Relaxed structures: Fm-3m Rh(100) on Pm-3m Sr3BiN(100)

8 cells of Rh(100) on 2 of Sr3BiN(100), with [011] along [001]; the film is strained by −2.9% and −2.9% in the plane and +2.6% along its normal. The learned potential PET-MAD placed the film on the substrate, for up to three pairs of terminations. DFT then relaxed up to 6 Å on each side of the interface, with the rest of the substrate held and the rest of the film rigid, and the same atoms of each slab alone.

The interface (Bi10N10Rh56Sr30), relaxed in r2SCAN+rVV10:
106
Lattice="0 5.2091 0 -10.4183 0 0 0 0 53.76" pbc="T T F"
Sr -3.163 0.001 6.992
N -2.515 2.593 7.081
Sr -0.294 2.605 7.111
Bi -10.411 5.207 9.437
Sr -2.956 2.603 9.518
Sr -7.599 2.603 9.602
Bi -5.247 5.207 9.763
Sr -0.031 2.604 12.023
Sr -7.842 0 12.13
Sr -2.582 0 12.121
N -7.813 2.603 12.057
N -2.599 2.602 12.192
Sr -5.191 2.604 12.252
Bi -5.209 0 14.74
Bi 0 0 14.74
Sr -7.814 2.605 14.74
Sr -2.605 2.605 14.74
Sr -7.814 0 17.345
Sr -2.605 0 17.345
N -7.814 2.605 17.345
Sr -5.209 2.605 17.345
N -2.605 2.605 17.345
Sr 0 2.605 17.345
Bi -5.209 0 19.949
Bi 0 0 19.949
Sr -7.814 2.605 19.949
Sr -2.605 2.605 19.949
Sr -7.814 0 22.554
Sr -2.605 0 22.554
N -7.814 2.605 22.554
Sr -5.209 2.605 22.554
N -2.605 2.605 22.554
Sr 0 2.605 22.554
Bi -5.209 0 25.159
Bi 0 0 25.159
Sr -7.814 2.605 25.159
Sr -2.605 2.605 25.159
Sr -0.06 2.606 27.634
Sr -7.819 0.002 27.685
N -7.85 2.606 27.749
Sr -2.684 0.001 27.824
Sr -5.216 2.606 27.89
N -2.636 2.606 27.902
Bi -0.037 0.002 30.005
Sr -8.041 2.607 30.13
Bi -5.412 0.006 30.394
Sr -2.373 2.605 30.425
Sr -8.887 0.009 32.933
Sr -5.562 2.621 32.926
N -8.422 2.618 34.194
Rh -7.204 1.318 35.268
Rh -2 1.32 35.346
Rh -9.815 1.35 35.324
Rh -9.819 3.908 35.329
Rh -7.209 3.92 35.278
Rh -2.003 3.927 35.348
Rh -4.591 1.312 35.39
Rh -4.593 3.941 35.39
Rh -8.515 0.021 37.243
Rh -5.921 0.02 37.236
Rh -0.689 0.021 37.217
Rh -5.9 2.624 37.248
Rh -3.3 2.625 37.248
Rh -3.284 0.021 37.273
Rh -8.504 2.625 37.273
Rh -0.714 2.625 37.264
Rh -9.818 1.32 39.178
Rh -7.21 1.321 39.183
Rh -4.606 1.324 39.188
Rh -1.999 1.322 39.194
Rh -9.818 3.93 39.178
Rh -7.211 3.929 39.183
Rh -4.606 3.927 39.189
Rh -1.999 3.927 39.195
Rh -8.514 0.021 41.128
Rh -5.909 0.021 41.128
Rh -3.305 0.021 41.128
Rh -0.7 0.021 41.128
Rh -8.514 2.625 41.128
Rh -5.909 2.625 41.128
Rh -3.305 2.625 41.128
Rh -0.7 2.625 41.128
Rh -9.815 1.323 43.069
Rh -7.21 1.323 43.069
Rh -4.605 1.323 43.069
Rh -2.001 1.323 43.069
Rh -9.815 3.927 43.069
Rh -7.21 3.927 43.069
Rh -4.605 3.927 43.069
Rh -2.001 3.927 43.069
Rh -8.511 0.018 45.003
Rh -5.906 0.018 45.003
Rh -3.301 0.018 45.003
Rh -0.697 0.018 45.003
Rh -8.511 2.623 45.003
Rh -5.906 2.623 45.003
Rh -3.301 2.623 45.003
Rh -0.697 2.623 45.003
Rh -9.81 1.321 46.889
Rh -7.205 1.321 46.889
Rh -4.601 1.321 46.889
Rh -1.996 1.321 46.889
Rh -9.81 3.925 46.889
Rh -7.205 3.925 46.889
Rh -4.601 3.925 46.889
Rh -1.996 3.925 46.889

The strained slab of Fm-3m Rh(100) alone (Rh56), relaxed in r2SCAN+rVV10:
56
Lattice="0 5.2091 0 -10.4183 0 0 0 0 25.6" pbc="T T F"
Rh -9.911 1.326 7.038
Rh -7.306 1.327 7.039
Rh -4.701 1.326 7.038
Rh -2.097 1.327 7.039
Rh -9.909 3.93 7.038
Rh -7.304 3.931 7.039
Rh -4.7 3.93 7.038
Rh -2.095 3.932 7.039
Rh -8.611 0.024 8.925
Rh -6.006 0.024 8.926
Rh -3.401 0.024 8.927
Rh -0.797 0.024 8.926
Rh -8.611 2.629 8.927
Rh -6.006 2.629 8.926
Rh -3.401 2.629 8.925
Rh -0.797 2.629 8.927
Rh -9.915 1.328 10.862
Rh -7.31 1.328 10.862
Rh -4.706 1.328 10.861
Rh -2.101 1.328 10.862
Rh -9.915 3.933 10.862
Rh -7.31 3.933 10.862
Rh -4.706 3.933 10.861
Rh -2.101 3.933 10.862
Rh -8.613 0.027 12.801
Rh -6.009 0.027 12.801
Rh -3.404 0.027 12.801
Rh -0.8 0.027 12.801
Rh -8.613 2.631 12.801
Rh -6.009 2.631 12.801
Rh -3.404 2.631 12.801
Rh -0.8 2.631 12.801
Rh -9.914 1.329 14.741
Rh -7.309 1.329 14.741
Rh -4.705 1.329 14.741
Rh -2.1 1.329 14.741
Rh -9.914 3.933 14.741
Rh -7.309 3.933 14.741
Rh -4.705 3.933 14.741
Rh -2.1 3.933 14.741
Rh -8.61 0.024 16.675
Rh -6.006 0.024 16.675
Rh -3.401 0.024 16.675
Rh -0.796 0.024 16.675
Rh -8.61 2.629 16.675
Rh -6.006 2.629 16.675
Rh -3.401 2.629 16.675
Rh -0.796 2.629 16.675
Rh -9.91 1.327 18.562
Rh -7.305 1.327 18.562
Rh -4.7 1.327 18.562
Rh -2.096 1.327 18.562
Rh -9.91 3.931 18.562
Rh -7.305 3.931 18.562
Rh -4.7 3.931 18.562
Rh -2.096 3.931 18.562
